Relaxed point defects in ScInLi2O4 (I-4m2)

Each is one defect in a periodic cell, named by the atoms that it adds and removes. Nearby atoms may have rearranged, and its site needn't be the most stable one. Unless it was free, the lattice is the bulk crystal's, which may come from another functional.

One interstitial H atom (HIn5Li10O20Sc5), relaxed in r2SCAN with the lattice free:
41
Lattice="-2.162 -6.3743 4.7696 6.4019 -2.1263 4.7303 2.1193 6.3706 4.7461" pbc="T T T"
O 0.076 0.008 2.109
In -0.015 -2.114 2.431
H 1.472 0.006 3.851
Li 4.326 0.01 4.573
Sc 2.123 -2.241 4.741
O -0.013 -2.129 4.7
O 4.255 -2.109 4.654
Sc 6.386 -2.111 4.723
O 2.029 0.003 4.653
Sc 2.123 2.25 4.733
O 2.134 -4.268 4.908
Li -0.046 -4.235 4.896
O 2.114 4.278 4.877
Li 0.035 -6.347 6.727
O 2.132 -2.086 6.827
O 2.121 2.105 6.826
O 6.389 2.113 6.844
O 2.118 -6.367 6.92
Li -0.032 -2.126 7.017
Li 4.238 -2.098 7.022
Li 4.249 2.093 6.954
In 6.384 -0.001 7.125
In 2.112 -4.227 7.173
O -0.031 -4.215 7.345
In 2.123 0.009 7.257
O 4.239 4.215 7.338
O 4.255 -4.219 7.36
O 4.26 -0.02 7.392
O 2.09 -4.251 9.423
O 6.4 0.006 9.41
Sc 4.247 -4.245 9.5
O 2.109 0.003 9.472
Sc 4.3 -0.01 9.512
O 4.236 -6.373 9.59
Li 6.385 2.118 9.584
Li 2.128 -2.122 9.653
O 4.243 -2.121 9.684
Li 6.261 -2.127 9.892
In 4.203 -2.141 11.927
Li 6.386 0.011 11.855
O 6.366 -2.128 12.06
